Relaxed structures from a DFT study of Ir(acac)3 adsorbed on Ir(211)

They can include metastable forms and reference structures, such as a clean host or a free molecule. Learned potentials proposed many of the starting structures, and made any amorphous part.

A slab (C15H21Ir121O6), relaxed in rev-vdW-DF2 with the first 60 atoms held:
163
Lattice="13.643 0 0 -2.7286 13.3674 0 0 0 30" pbc="T T F"
Ir 6.822 0 6
Ir -0.273 1.337 6
Ir 6.276 2.674 6
Ir -0.819 4.01 6
Ir 5.73 5.347 6
Ir -1.364 6.684 6
Ir 5.184 8.02 6
Ir -1.91 9.357 6
Ir 4.639 10.694 6
Ir -2.456 12.031 6
Ir 2.183 0.446 6.788
Ir 8.732 1.782 6.788
Ir 1.637 3.119 6.788
Ir 8.186 4.456 6.788
Ir 1.091 5.792 6.788
Ir 7.64 7.129 6.788
Ir 0.546 8.466 6.788
Ir 7.094 9.803 6.788
Ir 0 11.139 6.788
Ir 6.549 12.476 6.788
Ir 11.187 0.891 7.575
Ir 4.093 2.228 7.575
Ir 10.642 3.565 7.575
Ir 3.547 4.901 7.575
Ir 10.096 6.238 7.575
Ir 3.002 7.575 7.575
Ir 9.55 8.912 7.575
Ir 2.456 10.248 7.575
Ir 9.004 11.585 7.575
Ir 1.91 12.922 7.575
Ir 0 0 8.363
Ir 6.549 1.337 8.363
Ir -0.546 2.674 8.363
Ir 6.003 4.01 8.363
Ir -1.091 5.347 8.363
Ir 5.457 6.684 8.363
Ir -1.637 8.02 8.363
Ir 4.912 9.357 8.363
Ir -2.183 10.694 8.363
Ir 4.366 12.031 8.363
Ir 9.004 0.446 9.151
Ir 1.91 1.782 9.151
Ir 8.459 3.119 9.151
Ir 1.364 4.456 9.151
Ir 7.913 5.792 9.151
Ir 0.819 7.129 9.151
Ir 7.367 8.466 9.151
Ir 0.273 9.803 9.151
Ir 6.822 11.139 9.151
Ir -0.273 12.476 9.151
Ir 4.366 0.891 9.938
Ir 10.914 2.228 9.938
Ir 3.82 3.565 9.938
Ir 10.369 4.901 9.938
Ir 3.274 6.238 9.938
Ir 9.823 7.575 9.938
Ir 2.729 8.912 9.938
Ir 9.277 10.248 9.938
Ir 2.183 11.585 9.938
Ir 8.732 12.922 9.938
Ir 6.792 0 10.722
Ir 13.344 1.333 10.717
Ir 6.247 2.67 10.72
Ir 12.801 4.01 10.721
Ir 5.701 5.341 10.725
Ir 12.256 6.682 10.72
Ir 5.152 8.009 10.719
Ir 11.709 9.354 10.721
Ir 4.609 10.687 10.717
Ir 11.162 12.025 10.722
Ir 2.149 0.437 11.449
Ir 1.603 3.113 11.449
Ir 8.691 1.777 11.455
Ir 8.149 4.449 11.456
Ir 1.064 5.792 11.456
Ir 7.605 7.121 11.459
Ir 0.52 8.463 11.45
Ir 7.053 9.794 11.457
Ir -0.031 11.135 11.456
Ir 6.511 12.47 11.455
Ir 11.191 0.893 12.257
Ir 4.095 2.226 12.265
Ir 10.644 3.568 12.259
Ir 3.549 4.928 12.286
Ir 10.103 6.241 12.261
Ir 3.009 7.579 12.335
Ir 9.555 8.913 12.261
Ir 2.456 10.25 12.289
Ir 9.006 11.586 12.257
Ir 1.915 12.894 12.289
Ir 13.619 0.002 13.138
Ir 6.545 1.332 13.145
Ir 13.08 2.678 13.145
Ir 6 4.015 13.144
Ir 12.544 5.357 13.147
Ir 5.462 6.686 13.141
Ir 4.92 9.354 13.117
Ir 4.368 12.029 13.103
Ir 12.004 8.024 13.152
Ir 11.456 10.694 13.162
Ir 8.986 0.446 13.779
Ir 1.863 1.772 13.775
Ir 8.438 3.115 13.783
Ir 1.331 4.43 13.756
Ir 7.899 5.789 13.786
Ir 0.791 7.147 13.772
Ir 7.356 8.466 13.787
Ir 0.23 9.796 13.773
Ir 6.813 11.136 13.779
Ir -0.325 12.493 13.767
Ir 4.24 0.902 14.494
Ir 10.811 2.209 14.503
Ir 3.715 3.504 14.485
Ir 10.269 4.88 14.504
Ir 9.725 7.554 14.505
Ir 2.651 8.909 14.55
Ir 9.181 10.232 14.506
Ir 8.627 12.905 14.504
Ir 3.167 6.189 14.589
Ir 2.11 11.591 14.605
H 5.267 11.174 16.021
H 0.877 4.219 16.38
O 3.184 9.615 16.436
C 3.156 11.025 16.391
H 4.488 12.72 16.445
H -0.358 5.521 16.494
H 6.147 6.548 16.634
H -1.153 11.385 16.588
C 4.5 11.642 16.658
H 3.185 4.704 16.803
H 5.511 4.902 16.834
C 3.03 5.792 16.804
C 1.926 11.682 16.781
C 0.57 5.124 16.926
C 1.639 6.174 16.953
H 2 12.753 17.011
O 1.232 7.356 17.208
H -0.408 12.852 17.241
C 5.527 5.905 17.281
C 4.154 6.494 17.39
C 0.776 11.057 17.411
C -0.535 11.775 17.417
H 4.77 11.468 17.711
H 0.367 4.846 17.977
O 0.797 9.934 18.008
O 4.073 7.577 18.058
Ir 2.416 8.721 18.097
H 5.999 5.883 18.275
H -1.073 11.585 18.356
O 3.468 10.094 19.122
O 1.697 7.795 19.73
C 3.476 10.137 20.409
H 5.368 11.107 20.644
H 3.988 12.211 20.564
C 1.97 8.188 20.923
C 4.326 11.245 20.968
C 2.788 9.274 21.273
H 0.232 7.347 21.844
H 1.668 6.316 21.914
C 1.321 7.357 21.996
H 4.291 11.279 22.063
H 2.908 9.463 22.338
H 1.546 7.733 23

A slab (C15H21Ir121O6), relaxed in rev-vdW-DF2 with the first 60 atoms held:
163
Lattice="13.643 0 0 -2.7286 13.3674 0 0 0 30" pbc="T T F"
Ir 6.822 0 6
Ir -0.273 1.337 6
Ir 6.276 2.674 6
Ir -0.819 4.01 6
Ir 5.73 5.347 6
Ir -1.364 6.684 6
Ir 5.184 8.02 6
Ir -1.91 9.357 6
Ir 4.639 10.694 6
Ir -2.456 12.031 6
Ir 2.183 0.446 6.788
Ir 8.732 1.782 6.788
Ir 1.637 3.119 6.788
Ir 8.186 4.456 6.788
Ir 1.091 5.792 6.788
Ir 7.64 7.129 6.788
Ir 0.546 8.466 6.788
Ir 7.094 9.803 6.788
Ir 0 11.139 6.788
Ir 6.549 12.476 6.788
Ir 11.187 0.891 7.575
Ir 4.093 2.228 7.575
Ir 10.642 3.565 7.575
Ir 3.547 4.901 7.575
Ir 10.096 6.238 7.575
Ir 3.002 7.575 7.575
Ir 9.55 8.912 7.575
Ir 2.456 10.248 7.575
Ir 9.004 11.585 7.575
Ir 1.91 12.922 7.575
Ir 0 0 8.363
Ir 6.549 1.337 8.363
Ir -0.546 2.674 8.363
Ir 6.003 4.01 8.363
Ir -1.091 5.347 8.363
Ir 5.457 6.684 8.363
Ir -1.637 8.02 8.363
Ir 4.912 9.357 8.363
Ir -2.183 10.694 8.363
Ir 4.366 12.031 8.363
Ir 9.004 0.446 9.151
Ir 1.91 1.782 9.151
Ir 8.459 3.119 9.151
Ir 1.364 4.456 9.151
Ir 7.913 5.792 9.151
Ir 0.819 7.129 9.151
Ir 7.367 8.466 9.151
Ir 0.273 9.803 9.151
Ir 6.822 11.139 9.151
Ir -0.273 12.476 9.151
Ir 4.366 0.891 9.938
Ir 10.914 2.228 9.938
Ir 3.82 3.565 9.938
Ir 10.369 4.901 9.938
Ir 3.274 6.238 9.938
Ir 9.823 7.575 9.938
Ir 2.729 8.912 9.938
Ir 9.277 10.248 9.938
Ir 2.183 11.585 9.938
Ir 8.732 12.922 9.938
Ir 13.342 1.331 10.716
Ir 6.253 2.671 10.723
Ir 12.794 4.003 10.723
Ir 5.709 5.343 10.72
Ir 12.245 6.677 10.722
Ir 5.16 8.016 10.72
Ir 11.705 9.351 10.72
Ir 4.614 10.689 10.721
Ir 11.159 12.027 10.724
Ir 4.068 13.364 10.718
Ir 7.065 9.799 11.449
Ir 6.517 12.471 11.448
Ir 2.145 0.438 11.454
Ir 8.699 1.777 11.455
Ir 1.6 3.11 11.453
Ir 8.16 4.452 11.454
Ir 1.054 5.786 11.457
Ir 7.615 7.124 11.457
Ir 0.502 8.458 11.459
Ir -0.036 11.133 11.457
Ir 11.191 0.89 12.264
Ir 4.096 2.229 12.258
Ir 10.642 3.593 12.287
Ir 3.554 4.902 12.256
Ir 10.1 6.247 12.337
Ir 3.005 7.575 12.258
Ir 9.553 8.921 12.292
Ir 2.457 10.249 12.258
Ir 9.015 11.555 12.284
Ir 1.919 12.925 12.26
Ir 13.64 -0.001 13.141
Ir 6.539 1.339 13.144
Ir 13.095 2.675 13.141
Ir -1.09 5.352 13.124
Ir 5.45 6.677 13.144
Ir 12 8.021 13.143
Ir -2.178 10.694 13.121
Ir 4.352 12.028 13.142
Ir 5.998 4.012 13.157
Ir 4.902 9.358 13.151
Ir 7.311 8.455 13.745
Ir 8.965 0.433 13.776
Ir 1.891 1.778 13.783
Ir 8.43 3.107 13.777
Ir 1.354 4.45 13.774
Ir 7.88 5.778 13.78
Ir 0.805 7.134 13.783
Ir 0.261 9.796 13.786
Ir 6.785 11.15 13.767
Ir -0.287 12.475 13.783
Ir 4.264 0.874 14.504
Ir 10.805 2.169 14.486
Ir 3.72 3.543 14.503
Ir 3.174 6.217 14.501
Ir 9.72 7.563 14.546
Ir 2.632 8.893 14.505
Ir 2.082 11.565 14.505
Ir 8.613 12.926 14.493
Ir 10.297 4.864 14.594
Ir 9.192 10.249 14.62
H -0.451 3.792 16.164
H -1.167 11.5 16.21
H 0.356 5.394 16.339
H 6.638 8.684 16.351
O 9.224 8.069 16.517
C 8.678 9.372 16.508
C -0.416 4.725 16.743
H 10.897 3.53 16.792
C 10.695 4.612 16.785
C 11.904 5.417 16.801
H 6.803 10.395 16.816
C 9.576 10.475 16.756
C 7.237 9.394 16.946
H 7.519 4.348 17.046
O 11.938 6.677 16.996
H 9.107 11.428 17.032
H -2.41 12.511 16.962
H 8.648 2.98 17.144
C -1.818 11.597 17.103
C 10.96 10.387 17.197
C 8.378 3.939 17.603
C 9.507 4.925 17.55
O 11.495 9.352 17.713
H -0.139 4.483 17.787
Ir 10.491 7.626 18.038
H 7.181 9.093 18.004
H -1.161 11.672 17.98
O 9.351 5.975 18.254
H 8.062 3.797 18.646
O 9.19 8.614 19.211
O 11.741 7.144 19.54
C 9.399 8.801 20.469
H 8.182 10.557 20.627
C 11.571 7.563 20.743
H 7.36 9.053 21.067
C 8.314 9.595 21.145
C 10.497 8.341 21.206
H -0.021 7.551 21.342
H -0.888 6.048 21.685
C -0.981 7.144 21.69
H 8.536 9.78 22.201
H 10.513 8.605 22.262
H -1.17 7.486 22.713

A slab (C15H21Ir121O6), relaxed in rev-vdW-DF2 with the first 60 atoms held:
163
Lattice="13.643 0 0 -2.7286 13.3674 0 0 0 30" pbc="T T F"
Ir 6.822 0 6
Ir -0.273 1.337 6
Ir 6.276 2.674 6
Ir -0.819 4.01 6
Ir 5.73 5.347 6
Ir -1.364 6.684 6
Ir 5.184 8.02 6
Ir -1.91 9.357 6
Ir 4.639 10.694 6
Ir -2.456 12.031 6
Ir 2.183 0.446 6.788
Ir 8.732 1.782 6.788
Ir 1.637 3.119 6.788
Ir 8.186 4.456 6.788
Ir 1.091 5.792 6.788
Ir 7.64 7.129 6.788
Ir 0.546 8.466 6.788
Ir 7.094 9.803 6.788
Ir 0 11.139 6.788
Ir 6.549 12.476 6.788
Ir 11.187 0.891 7.575
Ir 4.093 2.228 7.575
Ir 10.642 3.565 7.575
Ir 3.547 4.901 7.575
Ir 10.096 6.238 7.575
Ir 3.002 7.575 7.575
Ir 9.55 8.912 7.575
Ir 2.456 10.248 7.575
Ir 9.004 11.585 7.575
Ir 1.91 12.922 7.575
Ir 0 0 8.363
Ir 6.549 1.337 8.363
Ir -0.546 2.674 8.363
Ir 6.003 4.01 8.363
Ir -1.091 5.347 8.363
Ir 5.457 6.684 8.363
Ir -1.637 8.02 8.363
Ir 4.912 9.357 8.363
Ir -2.183 10.694 8.363
Ir 4.366 12.031 8.363
Ir 9.004 0.446 9.151
Ir 1.91 1.782 9.151
Ir 8.459 3.119 9.151
Ir 1.364 4.456 9.151
Ir 7.913 5.792 9.151
Ir 0.819 7.129 9.151
Ir 7.367 8.466 9.151
Ir 0.273 9.803 9.151
Ir 6.822 11.139 9.151
Ir -0.273 12.476 9.151
Ir 4.366 0.891 9.938
Ir 10.914 2.228 9.938
Ir 3.82 3.565 9.938
Ir 10.369 4.901 9.938
Ir 3.274 6.238 9.938
Ir 9.823 7.575 9.938
Ir 2.729 8.912 9.938
Ir 9.277 10.248 9.938
Ir 2.183 11.585 9.938
Ir 8.732 12.922 9.938
Ir 13.339 1.332 10.724
Ir 6.252 2.667 10.717
Ir 12.796 4.007 10.716
Ir 5.706 5.343 10.72
Ir 12.251 6.678 10.724
Ir 5.161 8.017 10.72
Ir 11.705 9.352 10.72
Ir 4.616 10.691 10.72
Ir 11.152 12.022 10.723
Ir 4.07 13.362 10.723
Ir 8.154 4.449 11.448
Ir 7.612 7.122 11.449
Ir 2.143 0.437 11.457
Ir 8.7 1.775 11.454
Ir 1.598 3.112 11.452
Ir 1.053 5.786 11.455
Ir 0.513 8.46 11.457
Ir 7.069 9.798 11.457
Ir -0.044 11.13 11.459
Ir 6.523 12.47 11.454
Ir 11.198 0.866 12.288
Ir 4.102 2.231 12.258
Ir 10.644 3.568 12.264
Ir 3.549 4.903 12.257
Ir 10.094 6.271 12.284
Ir 3.007 7.578 12.259
Ir 9.556 8.905 12.292
Ir 2.459 10.251 12.258
Ir 9.012 11.579 12.337
Ir 1.913 12.923 12.258
Ir 6.541 1.334 13.145
Ir 13.095 2.672 13.139
Ir 5.989 4.01 13.14
Ir 12.549 5.349 13.143
Ir -1.632 8.024 13.123
Ir 4.901 9.363 13.145
Ir 11.455 10.693 13.143
Ir -2.726 13.365 13.123
Ir 5.448 6.681 13.152
Ir 4.361 12.029 13.157
Ir 7.309 8.457 13.744
Ir 8.972 0.447 13.777
Ir 1.898 1.786 13.773
Ir 8.417 3.118 13.776
Ir 1.343 4.454 13.783
Ir 7.884 5.77 13.766
Ir 0.805 7.127 13.784
Ir 0.26 9.804 13.786
Ir 6.786 11.143 13.78
Ir -0.284 12.467 13.783
Ir 4.264 0.872 14.501
Ir 10.79 2.241 14.486
Ir 3.717 3.547 14.502
Ir 10.261 4.853 14.493
Ir 3.176 6.217 14.503
Ir 2.63 8.893 14.504
Ir 9.175 10.22 14.546
Ir 2.086 11.567 14.506
Ir 9.743 7.542 14.62
Ir 8.651 12.931 14.594
H 0.021 1.67 16.155
H -0.385 7.721 16.239
H 1.375 0.496 16.349
H 6.774 7.973 16.345
C 8.92 8.147 16.507
O 8.909 9.558 16.515
C 0.405 0.825 16.744
H 11.441 1.046 16.785
H 7.601 6.465 16.808
C 10.18 7.488 16.759
C 10.358 13.05 16.801
C 8.934 13.335 16.78
C 7.604 7.557 16.941
H -1.132 6.283 16.951
H 10.127 6.427 17.032
O 10.867 11.898 16.998
H 5.885 12.381 17.046
H 9.149 0.706 17.128
C -0.954 7.354 17.117
C 11.412 8.117 17.21
C 7.947 12.595 17.538
C 6.532 13.086 17.593
O 11.487 9.276 17.736
H 0.56 1.162 17.786
H -0.333 7.528 18.006
H 7.432 7.809 17.999
Ir 9.884 10.474 18.04
O 8.194 11.557 18.235
H 6.191 13.107 18.638
O 9.048 9.072 19.215
O 10.819 11.424 19.548
C 9.266 9.014 20.483
H 8.856 6.923 20.698
C 10.778 11.005 20.762
H 7.471 7.977 21.013
C 8.556 7.874 21.162
C 10.071 9.886 21.229
H -0.99 11.775 21.44
H -2.347 12.891 21.632
C -2.052 11.836 21.717
H 8.77 7.837 22.236
H 10.147 9.678 22.295
H -2.172 11.507 22.755

A slab (C15H21Ir121O6), relaxed in rev-vdW-DF2 with the first 60 atoms held:
163
Lattice="13.643 0 0 -2.7286 13.3674 0 0 0 30" pbc="T T F"
Ir 6.822 0 6
Ir -0.273 1.337 6
Ir 6.276 2.674 6
Ir -0.819 4.01 6
Ir 5.73 5.347 6
Ir -1.364 6.684 6
Ir 5.184 8.02 6
Ir -1.91 9.357 6
Ir 4.639 10.694 6
Ir -2.456 12.031 6
Ir 2.183 0.446 6.788
Ir 8.732 1.782 6.788
Ir 1.637 3.119 6.788
Ir 8.186 4.456 6.788
Ir 1.091 5.792 6.788
Ir 7.64 7.129 6.788
Ir 0.546 8.466 6.788
Ir 7.094 9.803 6.788
Ir 0 11.139 6.788
Ir 6.549 12.476 6.788
Ir 11.187 0.891 7.575
Ir 4.093 2.228 7.575
Ir 10.642 3.565 7.575
Ir 3.547 4.901 7.575
Ir 10.096 6.238 7.575
Ir 3.002 7.575 7.575
Ir 9.55 8.912 7.575
Ir 2.456 10.248 7.575
Ir 9.004 11.585 7.575
Ir 1.91 12.922 7.575
Ir 0 0 8.363
Ir 6.549 1.337 8.363
Ir -0.546 2.674 8.363
Ir 6.003 4.01 8.363
Ir -1.091 5.347 8.363
Ir 5.457 6.684 8.363
Ir -1.637 8.02 8.363
Ir 4.912 9.357 8.363
Ir -2.183 10.694 8.363
Ir 4.366 12.031 8.363
Ir 9.004 0.446 9.151
Ir 1.91 1.782 9.151
Ir 8.459 3.119 9.151
Ir 1.364 4.456 9.151
Ir 7.913 5.792 9.151
Ir 0.819 7.129 9.151
Ir 7.367 8.466 9.151
Ir 0.273 9.803 9.151
Ir 6.822 11.139 9.151
Ir -0.273 12.476 9.151
Ir 4.366 0.891 9.938
Ir 10.914 2.228 9.938
Ir 3.82 3.565 9.938
Ir 10.369 4.901 9.938
Ir 3.274 6.238 9.938
Ir 9.823 7.575 9.938
Ir 2.729 8.912 9.938
Ir 9.277 10.248 9.938
Ir 2.183 11.585 9.938
Ir 8.732 12.922 9.938
Ir 13.344 1.33 10.717
Ir 6.25 2.67 10.72
Ir 12.798 4.001 10.716
Ir 5.709 5.345 10.721
Ir 12.25 6.681 10.719
Ir 5.167 8.016 10.721
Ir 11.7 9.354 10.727
Ir 4.615 10.686 10.722
Ir 11.162 12.026 10.721
Ir 4.067 13.362 10.716
Ir 8.697 1.777 11.446
Ir 2.144 0.437 11.455
Ir 1.6 3.111 11.454
Ir 8.159 4.457 11.457
Ir 1.059 5.787 11.454
Ir 7.615 7.13 11.478
Ir 0.505 8.459 11.455
Ir 7.072 9.792 11.464
Ir -0.037 11.132 11.456
Ir 6.515 12.463 11.451
Ir 11.186 0.894 12.261
Ir 4.094 2.229 12.257
Ir 10.638 3.581 12.278
Ir 3.554 4.902 12.257
Ir 10.099 6.233 12.309
Ir 3.013 7.577 12.26
Ir 9.552 8.891 12.315
Ir 2.454 10.248 12.26
Ir 9.014 11.57 12.27
Ir 1.912 12.924 12.259
Ir 6.527 1.328 13.137
Ir -0.547 2.678 13.142
Ir -1.083 5.35 13.098
Ir 5.454 6.681 13.136
Ir 11.981 8.02 13.137
Ir 4.905 9.351 13.131
Ir 11.453 10.693 13.145
Ir 4.343 12.026 13.143
Ir 10.911 13.363 13.139
Ir 5.994 4.008 13.16
Ir 6.771 11.173 13.747
Ir 8.95 0.444 13.771
Ir 1.887 1.78 13.781
Ir 8.413 3.09 13.767
Ir 1.352 4.447 13.775
Ir 7.878 5.751 13.764
Ir 0.806 7.132 13.775
Ir 0.249 9.794 13.781
Ir -0.296 12.473 13.783
Ir 7.344 8.466 13.866
Ir 4.258 0.87 14.503
Ir 10.806 2.165 14.485
Ir 3.721 3.543 14.503
Ir 3.171 6.215 14.502
Ir 2.624 8.893 14.505
Ir 2.074 11.563 14.504
Ir 8.624 12.946 14.486
Ir 10.376 4.833 14.597
Ir 9.778 7.54 14.602
Ir 9.168 10.298 14.573
C 7.4 8.524 16.029
H -0.298 6.28 16.062
O 8.35 7.497 16.255
C 7.954 9.892 16.325
H -0.478 4.537 16.42
C 11.309 5.652 16.368
O 10.874 6.975 16.418
H 5.72 7.206 16.356
H 5.312 8.938 16.401
H 7.167 10.654 16.408
C -0.863 5.54 16.649
C 6.073 8.195 16.684
H 7.578 3.468 16.809
C 10.424 4.567 16.753
H 10.935 3.603 16.899
H 8.704 12.383 16.945
C 9.17 10.253 17.028
H 10.411 11.986 17.331
H 8.899 2.497 17.472
C 9.2 4.634 17.523
C 9.367 11.68 17.482
C 8.328 3.423 17.621
O 10.041 9.439 17.56
H -0.704 5.763 17.72
H 6.197 8.193 17.78
Ir 9.553 7.522 17.87
O 8.832 5.656 18.178
H 7.795 3.412 18.58
H 9.145 11.738 18.562
O 8.155 8.185 19.154
O 10.992 7.428 19.276
C 8.418 8.509 20.374
C 10.845 7.876 20.471
H 6.874 9.973 20.602
H -0.789 8.484 20.859
C 9.657 8.391 21.015
H 6.409 8.339 21.095
C 7.233 9.068 21.114
H -1.133 6.802 21.285
C -1.546 7.821 21.303
H 9.702 8.728 22.05
H 7.475 9.314 22.154
H 11.917 8.123 22.34
